Relaxed structures from a DFT study of an O vacancy near the interface of amorphous HfO2 on amorphous In3GaZn2O8

They can include metastable forms and reference structures, such as a clean host or a free molecule. Learned potentials proposed many of the starting structures, and made any amorphous part.

A periodic cell (Ga10Hf40In30O159Zn20, charge +2), relaxed in r2SCAN:
259
Lattice="11 0 0 0 11 0 0 0 26.6804" pbc="T T T"
O 4.335 5.759 0.32
In 1.714 9.259 0.261
O 5.047 0.044 0.527
O 3.468 8.27 0.716
Ga 0.811 4.097 0.752
O 10.489 5.407 0.918
In 9.606 1.847 0.957
Zn 5.024 1.909 1.089
O 0.401 7.79 1.129
O 6.987 5.311 1.409
Zn 6.886 7.4 1.409
O 7.393 9.665 1.455
O 8.836 7.35 1.569
In 9.569 9.405 1.788
O 0.538 2.627 1.913
In 4.842 9.513 1.947
O 0.647 10.238 1.875
In 1.846 0.975 1.954
O 1.923 5.057 1.996
In 3.638 6.515 2.111
Zn 7.173 0.443 2.212
In 8.855 5.27 2.333
O 3.523 2.187 2.398
Zn 5.904 4.13 2.43
Ga 0.712 6.458 2.411
O 9.177 0.423 2.487
O 6.38 2.281 2.528
O 5.375 7.616 2.75
O 9.092 3.205 2.783
O 3.093 10.428 2.891
Zn 2.993 3.81 3.31
O 2.092 7.354 3.295
O 4.58 5.019 3.457
O 5.762 10.72 3.517
In 1.483 9.27 3.637
O 10.485 5.912 3.67
Zn 4.224 0.877 3.772
O 10.213 9.093 3.881
Zn 7.697 2.414 3.988
In 10.94 3.417 3.976
O 0.617 1.304 4.241
O 7.867 5.616 4.246
In 9.893 0.133 4.504
In 5.765 6.563 4.641
In 9.215 7.373 4.669
O 1.812 3.921 4.814
O 7.263 8.089 4.902
O 7.962 0.678 5.003
In 6.602 9.941 5.294
O 3.45 1.407 5.412
O 3.814 6.89 5.604
O 7.014 3.086 5.713
O 9.759 3.669 5.663
O 1.802 9.36 5.68
Ga 8.061 4.645 5.868
In 1.486 1.24 6.164
In 2.571 5.275 6.203
O 4.679 9.734 6.255
O 6.3 5.515 6.372
Ga 3.305 8.474 6.363
O 10.629 0.05 6.508
O 9.908 7.91 6.56
Ga 4.195 0.444 6.785
Zn 5.455 3.611 6.845
Zn 0.305 9.185 6.921
In 7.538 1.407 7.006
O 7.289 10.333 7.256
O 5.473 1.565 7.438
O 3.786 4.241 7.492
O 8.793 5.31 7.492
O 0.987 5.525 7.494
In 10.541 3.979 7.671
O 2.681 0.352 7.824
O 0.797 2.258 7.915
Ga 9.197 7.031 7.959
O 9.002 2.324 8.11
O 2.754 8.115 8.076
Zn 6.415 6.066 8.175
In 10.276 0.614 8.514
O 6.311 4.118 8.819
O 7.59 7.528 8.801
Zn 1.546 6.731 8.931
O 0.369 9.724 8.861
In 6.861 9.576 9.109
Zn 2.112 1.942 9.318
In 2.544 9.82 9.325
Zn 5.295 1.188 9.408
O 10.481 7.074 9.362
In 4.311 4.456 9.528
O 7.151 1.235 9.746
O 8.862 10.058 9.696
In 7.964 3.347 9.777
O 10.019 4.238 9.822
O 5.289 6.483 9.821
O 4.758 10.248 9.776
O 3.952 2.428 9.873
O 2.702 5.642 10.248
Ga 10.22 8.858 10.156
O 10.36 1.149 10.493
O 1.938 8.094 10.604
O 2.304 0.381 10.7
Ga 9.792 5.893 10.793
O 1.617 2.923 11.136
In 7.003 7.009 11.072
In 3.836 7.314 11.058
In 8.428 0.559 11.237
O 8.009 5.22 11.229
O 6.485 9.005 11.193
O 9.098 7.651 11.343
In 10.59 2.977 11.569
Zn 0.722 0.327 11.743
O 8.495 2.661 11.784
Ga 5.071 10.089 11.75
In 3.545 1.872 11.893
O 10.835 9.56 11.861
In 2.046 4.757 12.027
O 4.041 4.019 12.088
O 10.949 5.336 12.154
O 5.413 0.855 12.297
O 3.45 9.174 12.479
O 5.305 6.686 12.576
In 1.413 8.386 12.622
Zn 8.107 4.173 12.956
O 10.864 1.413 13.118
O 8.196 10.655 13.058
Ga 5.06 4.963 13.234
In 9.197 8.754 13.15
O 2.375 6.622 13.46
O 2.661 0.985 13.559
O 6.449 3.984 13.833
O 5.484 9.811 13.769
O 1.272 3.884 13.859
O 10.884 7.625 13.9
O 7.773 7.536 13.996
Zn 5.916 7.941 14.036
Zn 3.515 10.337 14.205
Hf 6.45 0.44 14.285
Hf 0.093 5.615 14.333
O 9.379 4.485 14.362
Hf 1.226 2.029 14.597
Zn 9.854 0.557 14.661
O 4.323 5.075 14.971
O 5.176 1.857 15.168
O 0.473 10.564 15.203
Hf 3.164 6.65 15.334
O 8.142 0.388 15.43
Zn 8.281 6.678 15.604
O 4.781 7.896 15.63
O 10.507 2.259 15.662
Hf 5.83 3.789 15.837
O 1.55 5.553 15.883
O 3.099 10.485 16.106
O 2.427 2.191 16.228
O 10.059 5.974 16.153
O 5.887 10.739 16.206
O 7.546 2.772 16.342
Hf 9.36 3.774 16.374
O 6.868 5.458 16.351
O 2.183 7.817 16.806
Hf 1.243 9.69 16.786
Hf 4.258 1.054 16.86
O 7.608 7.948 17.027
Hf 5.759 8.899 17.16
Hf 7.806 0.896 17.34
O 4.543 3.404 17.34
O 10.712 8.265 17.448
O 0.136 4.072 17.559
Hf 0.608 6.382 17.583
O 9.507 10.691 17.69
Hf 2.057 3.307 17.854
O 8.676 4.684 18.097
O 9.244 2.097 18.242
O 5.926 1.287 18.292
Hf 7.109 5.985 18.321
O 5.275 7.41 18.439
Hf 8.99 8.82 18.395
O 4.47 9.952 18.482
O 7.205 10.034 18.522
O 1.283 10.714 18.5
O 3.346 1.838 18.663
O 2.185 5.185 18.672
O 0.903 2.185 19.132
Hf 10.479 0.607 19.263
O 5.997 4.766 19.267
Hf 5.2 2.986 19.439
Hf 10.07 3.714 19.413
O 10.715 5.919 19.451
O 8.329 7.181 19.487
Hf 3.765 8.231 19.59
O 1.638 7.797 19.716
O 10.012 9.498 20.026
Hf 5.934 10.802 20.035
Hf 2.483 0.732 20.149
O 6.809 2.378 20.476
O 8.667 4.541 20.642
Hf 1.569 5.82 20.596
O 4.5 1.073 20.741
O 9.805 2.003 20.704
O 3.695 6.545 20.668
O 2.737 9.795 20.822
O 5.099 9.094 20.943
O 0.611 0.229 21.028
O 0.454 4.061 21.033
O 4.313 3.714 21.149
Hf 9.32 6.356 21.133
Hf 0.724 9.105 21.201
O 7.355 10.676 21.371
O 2.28 1.992 21.746
O 0.142 7.029 21.817
Hf 7.509 3.463 21.942
Hf 0.287 2.204 22.106
O 8.057 7.625 22.071
Hf 4.421 5.508 22.267
O 6.439 5.196 22.373
O 2.262 5.654 22.508
Hf 4.149 2.189 22.676
Hf 3.897 9.193 22.682
Hf 8.238 9.535 22.651
O 1.974 8.584 22.847
O 10.249 9.41 22.803
O 8.904 5.385 23.033
O 4.19 0.093 23.145
O 6.202 2.374 23.227
O 8.915 2.632 23.249
O 4.809 7.406 23.275
O 4.034 4.067 23.642
O 0.592 0.711 23.726
O 0.438 3.298 23.826
Hf 7.288 6.591 23.786
Hf 1.355 6.865 23.813
O 7.303 8.652 24.246
O 8.622 10.93 24.241
Hf 9.712 4.244 24.55
O 3.213 1.884 24.593
Hf 7.531 1.713 24.66
Hf 10.516 10.268 24.697
O 6.134 0.205 24.922
O 10.947 5.925 24.912
O 3.756 9.236 24.87
O 5.768 5.816 24.979
O 2.811 6.31 25.027
O 0.586 8.516 25.242
Hf 4.125 0.167 25.293
Hf 1.156 1.923 25.273
O 8.026 3.52 25.463
O 8.435 6.236 25.459
Hf 3.836 4.319 25.613
Hf 4.492 7.388 25.589
Hf 7.288 9.898 26.055
O 10.83 0.593 26.203
O 10.576 3.146 26.197
O 9.289 9.161 26.212
O 2.15 3.524 26.306
Zn 6.747 4.69 26.287
O 5.283 3.168 26.362
Hf 10.038 7.13 26.355
O 2.364 0.323 26.507
O 6.046 8.303 26.533
O 7.923 0.976 26.634

A periodic cell (Ga10Hf40In30O159Zn20, charge +2), relaxed in r2SCAN:
259
Lattice="11 0 0 0 11 0 0 0 26.6804" pbc="T T T"
O 4.331 5.74 0.333
In 1.721 9.264 0.289
O 5.053 0.024 0.55
O 3.469 8.26 0.74
Ga 0.82 4.092 0.763
O 10.5 5.404 0.923
In 9.609 1.843 0.958
Zn 5.021 1.9 1.086
O 0.405 7.783 1.144
O 6.968 5.309 1.43
Zn 6.897 7.411 1.437
O 7.42 9.641 1.473
O 8.848 7.342 1.603
In 9.608 9.395 1.807
O 0.539 2.631 1.923
O 0.691 10.207 1.934
In 1.834 0.965 2.044
O 1.92 5.034 2.037
In 4.836 9.505 1.979
In 3.642 6.496 2.119
Zn 7.196 0.425 2.214
In 8.852 5.264 2.32
O 3.524 2.184 2.402
Ga 0.718 6.456 2.424
O 9.211 0.412 2.485
O 6.361 2.265 2.537
Zn 5.901 4.123 2.467
O 9.089 3.202 2.76
O 5.37 7.604 2.771
O 3.119 10.421 2.969
Zn 2.993 3.788 3.347
O 2.107 7.325 3.322
O 4.565 5.012 3.492
O 5.799 10.702 3.531
O 10.498 5.876 3.678
In 1.545 9.239 3.736
Zn 4.296 0.903 3.764
O 10.263 9.088 3.908
Zn 7.714 2.398 3.961
In 10.937 3.445 3.955
O 0.68 1.311 4.208
O 7.868 5.623 4.227
In 9.951 0.145 4.503
In 5.759 6.567 4.657
In 9.221 7.369 4.655
O 1.821 3.832 4.89
O 7.263 8.077 4.917
O 8.008 0.678 4.966
In 6.645 9.943 5.315
O 3.527 1.46 5.395
O 9.755 3.653 5.646
O 7.019 3.076 5.67
O 3.851 6.885 5.732
Ga 8.046 4.638 5.832
O 1.853 9.189 5.801
In 1.545 1.462 6.14
In 2.604 5.25 6.227
O 4.719 9.75 6.303
O 6.275 5.47 6.351
O 10.712 0.138 6.49
O 9.858 7.983 6.535
Ga 3.394 8.459 6.533
Ga 4.231 0.476 6.777
Zn 5.457 3.578 6.846
Zn 0.265 9.241 6.9
In 7.603 1.429 6.959
O 7.423 10.357 7.226
O 5.54 1.565 7.424
O 8.763 5.36 7.422
O 0.963 5.576 7.415
O 3.782 4.192 7.525
In 10.502 4.032 7.655
O 2.694 0.467 7.769
O 0.821 2.368 7.918
Ga 9.072 7.114 7.902
O 9.03 2.339 8.111
Zn 6.433 6.036 8.146
O 2.993 8.149 8.361
In 10.328 0.63 8.523
O 6.344 4.061 8.796
O 7.497 7.593 8.758
O 0.48 9.776 8.809
Zn 1.301 6.637 8.961
In 7.003 9.707 9.122
Zn 2.105 2.096 9.344
O 10.307 7.044 9.272
In 2.57 10.034 9.307
Zn 5.365 1.245 9.402
In 4.357 4.445 9.563
O 7.226 1.108 9.734
O 9.052 10.033 9.726
O 4.803 10.326 9.658
In 7.997 3.34 9.772
O 10.028 4.275 9.804
O 5.327 6.402 9.777
O 3.991 2.438 9.884
O 2.676 5.659 10.156
Ga 10.465 8.807 10.201
In 3.695 7.489 10.363
O 10.441 1.216 10.492
O 1.311 7.907 10.556
O 2.295 0.507 10.707
Ga 9.761 5.931 10.792
In 6.982 7.076 11.071
O 6.548 9.099 11.148
O 1.661 3.03 11.153
O 7.992 5.26 11.205
In 8.547 0.55 11.251
O 9.147 7.678 11.386
In 10.623 3.053 11.567
Ga 5.039 10.085 11.624
O 8.513 2.678 11.747
O 3.433 9.025 11.745
Zn 0.76 0.393 11.827
In 3.561 1.942 11.911
In 2.088 4.88 12.032
O 10.881 9.659 11.994
O 4.061 4.091 12.07
O 10.943 5.334 12.149
O 5.375 0.849 12.272
O 5.444 6.726 12.577
In 1.437 8.319 12.566
Zn 8.101 4.187 12.921
O 10.805 1.494 13.139
O 8.127 10.684 13.059
Ga 5.108 5.052 13.2
In 9.235 8.8 13.167
O 2.562 0.986 13.515
O 2.387 6.661 13.517
O 5.176 9.813 13.685
O 6.439 3.962 13.786
O 1.279 3.923 13.859
O 10.899 7.62 13.918
Zn 5.85 7.986 14.008
O 7.752 7.787 14.138
Hf 6.384 0.372 14.239
Hf 0.082 5.632 14.345
O 9.339 4.548 14.356
Zn 3.496 10.563 14.367
Hf 1.165 2.086 14.621
Zn 9.792 0.61 14.682
O 4.349 5.105 14.955
O 5.172 1.836 15.118
O 0.425 10.652 15.255
O 8.073 0.386 15.438
Hf 3.159 6.649 15.38
Zn 8.28 6.74 15.603
O 4.761 7.908 15.65
O 10.457 2.324 15.676
Hf 5.847 3.794 15.778
O 1.539 5.548 15.922
O 5.785 10.685 16.144
O 2.415 2.249 16.218
O 10.041 5.994 16.175
O 3.021 10.561 16.212
O 6.923 5.432 16.33
O 7.539 2.775 16.351
Hf 9.305 3.843 16.38
O 2.139 7.845 16.819
Hf 1.171 9.717 16.818
Hf 4.27 1.113 16.88
O 7.574 7.919 17.093
Hf 5.738 8.893 17.179
O 4.606 3.348 17.305
Hf 7.808 0.912 17.351
O 10.671 8.267 17.476
O 0.091 4.083 17.581
Hf 0.589 6.398 17.604
O 9.506 10.687 17.705
Hf 1.994 3.314 17.865
O 8.651 4.684 18.136
O 5.919 1.271 18.29
O 9.211 2.085 18.29
Hf 7.093 5.992 18.318
O 5.222 7.388 18.43
Hf 8.959 8.822 18.43
O 4.47 9.94 18.515
O 7.19 10.047 18.513
O 1.25 10.708 18.548
O 3.321 1.869 18.676
O 2.171 5.175 18.689
O 0.865 2.181 19.143
Hf 10.446 0.601 19.304
O 5.964 4.779 19.261
Hf 5.197 2.992 19.438
Hf 10.048 3.708 19.437
O 10.699 5.918 19.474
O 8.304 7.172 19.516
Hf 3.742 8.222 19.6
O 1.619 7.791 19.727
Hf 5.914 10.787 20.044
O 9.983 9.497 20.061
Hf 2.467 0.73 20.155
O 6.797 2.382 20.481
Hf 1.554 5.813 20.617
O 4.488 1.063 20.743
O 9.787 2.003 20.744
O 8.657 4.537 20.673
O 3.677 6.54 20.684
O 2.724 9.794 20.836
O 0.446 4.054 21.049
O 5.086 9.078 20.957
O 0.599 0.228 21.057
O 4.314 3.706 21.157
Hf 9.308 6.353 21.155
Hf 0.715 9.102 21.22
O 7.343 10.659 21.376
O 2.275 1.988 21.755
O 0.134 7.026 21.837
Hf 7.499 3.451 21.96
Hf 0.284 2.2 22.131
O 8.051 7.623 22.096
Hf 4.417 5.5 22.273
O 6.435 5.188 22.391
O 2.255 5.646 22.525
Hf 4.144 2.178 22.683
Hf 3.892 9.185 22.695
Hf 8.231 9.535 22.671
O 10.242 9.406 22.825
O 1.968 8.579 22.86
O 8.898 5.383 23.06
O 4.188 0.084 23.159
O 6.196 2.361 23.244
O 8.904 2.63 23.278
O 4.805 7.396 23.292
O 4.028 4.058 23.646
O 0.591 0.705 23.752
O 0.438 3.29 23.846
Hf 7.284 6.585 23.807
Hf 1.356 6.861 23.83
O 7.298 8.648 24.266
O 8.618 10.929 24.264
O 3.213 1.875 24.606
Hf 9.712 4.232 24.567
Hf 7.52 1.711 24.688
Hf 10.514 10.259 24.718
O 6.13 0.196 24.945
O 10.942 5.922 24.921
O 3.755 9.226 24.887
O 5.763 5.804 24.996
O 2.811 6.303 25.044
Hf 4.123 0.157 25.311
Hf 1.164 1.907 25.303
O 0.591 8.511 25.264
O 8.033 3.512 25.5
O 8.43 6.237 25.487
Hf 3.842 4.306 25.617
Hf 4.49 7.38 25.606
Hf 7.288 9.886 26.076
O 10.836 0.573 26.233
O 10.584 3.134 26.209
O 9.292 9.15 26.228
O 2.154 3.526 26.314
Zn 6.745 4.686 26.308
O 5.292 3.146 26.35
Hf 10.044 7.125 26.364
O 2.372 0.323 26.535
O 6.045 8.291 26.554
O 7.914 0.966 26.662

A periodic cell (Ga10Hf40In30O159Zn20, charge +2), relaxed in r2SCAN:
259
Lattice="11 0 0 0 11 0 0 0 26.6804" pbc="T T T"
O 4.359 5.782 0.319
In 1.73 9.278 0.261
O 5.094 0.043 0.48
O 3.485 8.292 0.695
Ga 0.826 4.125 0.755
O 10.489 5.426 0.908
In 9.617 1.869 0.98
Zn 5.086 1.908 1.076
O 0.415 7.811 1.128
O 7.01 5.317 1.417
Zn 6.888 7.391 1.415
O 8.836 7.372 1.539
O 7.39 9.712 1.478
In 9.562 9.43 1.793
O 0.643 10.28 1.835
In 1.882 1.003 1.9
O 0.572 2.644 1.914
In 4.873 9.533 1.929
O 1.939 5.104 1.968
In 3.653 6.539 2.109
Zn 7.195 0.445 2.33
In 8.879 5.293 2.349
O 3.563 2.202 2.377
Ga 0.73 6.488 2.425
O 9.194 0.443 2.511
O 6.42 2.292 2.526
Zn 5.93 4.137 2.452
O 9.124 3.223 2.776
O 5.386 7.636 2.751
O 3.103 10.45 2.82
Zn 3.014 3.829 3.276
O 2.109 7.404 3.288
O 4.598 5.039 3.445
O 5.738 10.723 3.544
In 1.468 9.32 3.584
O 10.489 5.959 3.67
Zn 4.192 0.88 3.783
O 10.209 9.094 3.861
Zn 7.743 2.448 3.998
In 10.96 3.376 4.005
O 0.596 1.286 4.28
O 7.875 5.622 4.252
In 9.882 0.105 4.553
In 5.767 6.575 4.65
O 1.816 3.999 4.739
In 9.233 7.384 4.707
O 7.276 8.098 4.898
O 7.945 0.678 4.995
In 6.59 9.935 5.315
O 3.415 1.377 5.426
O 3.798 6.905 5.589
O 1.807 9.526 5.601
O 7.002 3.093 5.701
O 9.733 3.627 5.657
Ga 8.056 4.65 5.875
In 1.462 1.062 6.2
In 2.54 5.284 6.198
Ga 3.253 8.51 6.269
O 4.674 9.716 6.278
O 6.3 5.529 6.375
O 10.592 10.953 6.548
O 9.947 7.89 6.593
Ga 4.194 0.437 6.796
Zn 5.446 3.614 6.811
In 7.522 1.412 6.999
Zn 0.42 9.094 7.009
O 7.277 10.337 7.266
O 5.465 1.565 7.44
O 3.781 4.231 7.44
O 8.797 5.282 7.49
O 0.94 5.462 7.477
In 10.516 3.908 7.691
O 2.7 0.302 7.857
O 0.767 2.171 7.93
O 2.411 8.169 7.865
Ga 9.196 6.995 7.972
O 8.971 2.291 8.133
Zn 6.374 6.049 8.196
In 10.221 0.565 8.55
O 6.297 4.1 8.807
O 7.572 7.498 8.794
Zn 1.502 6.673 8.921
O 0.333 9.731 8.931
In 6.84 9.539 9.104
Zn 2.075 1.875 9.342
In 2.542 9.758 9.34
Zn 5.264 1.153 9.406
O 10.447 7.033 9.398
In 4.29 4.409 9.484
O 8.819 10.035 9.724
O 7.109 1.242 9.796
In 7.92 3.32 9.826
O 9.969 4.19 9.841
O 5.216 6.47 9.839
O 4.752 10.211 9.766
O 3.916 2.389 9.88
O 2.638 5.511 10.142
Ga 10.176 8.825 10.174
O 10.284 1.128 10.537
O 1.974 8.044 10.5
O 2.295 0.325 10.725
Ga 9.749 5.836 10.836
In 6.946 6.981 11.062
O 1.56 2.802 11.192
In 3.717 7.097 11.22
O 6.53 9.01 11.194
In 8.36 0.525 11.28
O 7.954 5.185 11.256
O 9.065 7.598 11.378
In 10.518 2.946 11.631
Zn 0.682 0.3 11.726
Ga 5.056 10.005 11.74
In 3.537 1.821 11.907
O 8.429 2.632 11.869
O 10.813 9.517 11.868
In 1.996 4.652 11.968
O 4.029 3.962 12.122
O 10.863 5.186 12.199
O 5.4 0.784 12.347
O 3.421 9.131 12.437
In 1.402 8.307 12.543
O 5.348 6.642 12.59
Zn 8.087 4.184 13.024
O 2.288 6.456 12.997
O 8.197 10.634 13.131
O 10.877 1.378 13.158
In 9.187 8.704 13.17
Ga 4.949 4.972 13.304
O 2.707 0.938 13.609
O 5.469 9.706 13.751
O 6.4 3.996 13.905
O 10.924 7.637 13.917
O 1.322 3.847 14.004
O 7.753 7.592 14.118
Zn 5.832 7.826 14.107
Zn 3.487 10.201 14.141
Hf 6.405 0.355 14.284
Hf 0.313 5.67 14.347
O 9.41 4.574 14.389
Hf 1.251 1.95 14.63
Zn 9.811 0.535 14.666
O 4.385 5.174 15.034
O 0.46 10.62 15.289
O 5.209 1.826 15.367
O 8.08 0.46 15.471
Zn 8.355 6.602 15.587
O 10.516 2.224 15.69
Hf 5.82 3.804 15.845
O 4.819 7.767 15.755
O 1.794 5.882 15.95
O 3.077 10.331 16.045
O 10.199 5.996 16.132
O 5.805 10.566 16.143
O 2.489 2.098 16.281
Hf 9.477 3.796 16.309
O 7.617 2.883 16.38
O 6.872 5.479 16.403
Hf 3.726 6.253 16.649
Hf 1.258 9.687 16.824
Hf 4.219 0.808 16.884
O 7.62 7.879 17.144
Hf 5.789 8.842 17.191
O 4.253 4.142 17.316
Hf 7.854 1.03 17.358
O 2.396 7.893 17.448
O 10.732 8.303 17.441
O 0.268 4.123 17.53
Hf 0.629 6.428 17.624
O 9.515 10.749 17.709
Hf 2.195 3.382 17.799
O 8.831 4.729 18.057
O 5.95 1.402 18.188
O 4.92 7.282 18.248
O 9.326 2.157 18.261
Hf 7.315 5.932 18.339
Hf 9.005 8.89 18.419
O 4.461 10.034 18.423
O 7.2 10.065 18.528
O 1.347 10.782 18.462
O 3.497 1.955 18.611
O 2.253 5.361 18.642
O 1.024 2.239 19.137
O 6.085 4.791 19.243
Hf 10.532 0.664 19.254
Hf 10.179 3.756 19.414
Hf 3.491 8.296 19.441
Hf 5.271 3.034 19.486
O 10.748 5.922 19.488
O 8.399 7.238 19.539
O 1.48 7.864 19.88
O 10.027 9.604 20.033
Hf 5.927 10.774 20.043
Hf 2.529 0.844 20.123
O 6.855 2.445 20.498
O 8.697 4.571 20.587
O 4.544 1.135 20.716
O 9.868 2.057 20.698
Hf 1.568 5.882 20.653
O 3.633 6.686 20.666
O 5.069 9.117 20.829
O 2.725 9.873 20.776
O 0.659 0.303 21.019
O 4.32 3.778 21.12
O 0.508 4.093 21.056
Hf 9.346 6.37 21.178
Hf 0.706 9.207 21.278
O 7.322 10.686 21.402
O 2.325 2.042 21.75
O 0.13 7.024 21.918
Hf 7.574 3.538 21.973
Hf 0.323 2.236 22.126
O 8.097 7.652 22.112
Hf 4.426 5.58 22.232
O 6.444 5.244 22.349
O 2.292 5.7 22.535
Hf 3.933 9.21 22.608
Hf 4.193 2.238 22.679
Hf 8.227 9.57 22.69
O 2.004 8.634 22.843
O 10.247 9.454 22.826
O 8.874 5.343 23.016
O 4.216 0.114 23.1
O 6.24 2.434 23.215
O 4.858 7.435 23.237
O 8.961 2.652 23.261
O 4.074 4.126 23.622
O 0.608 0.741 23.727
O 0.473 3.338 23.837
Hf 7.279 6.622 23.791
Hf 1.366 6.921 23.837
O 8.637 10.968 24.245
O 7.281 8.689 24.265
O 3.246 1.918 24.565
Hf 9.739 4.276 24.575
Hf 7.556 1.751 24.662
Hf 10.518 10.312 24.728
O 3.801 9.254 24.828
O 6.153 0.252 24.892
O 10.962 5.958 24.917
O 5.78 5.847 24.986
O 2.835 6.352 25.033
O 0.594 8.554 25.242
Hf 4.146 0.181 25.252
Hf 1.182 1.957 25.275
O 8.457 6.266 25.43
O 8.04 3.561 25.46
Hf 3.859 4.355 25.603
Hf 4.512 7.426 25.591
Hf 7.274 9.956 26.084
O 10.855 0.633 26.212
O 10.593 3.165 26.201
O 9.285 9.202 26.218
O 5.297 3.188 26.348
O 2.172 3.553 26.301
Zn 6.748 4.706 26.299
Hf 10.037 7.16 26.368
O 2.392 0.344 26.47
O 7.948 1.011 26.618
O 6.059 8.329 26.559
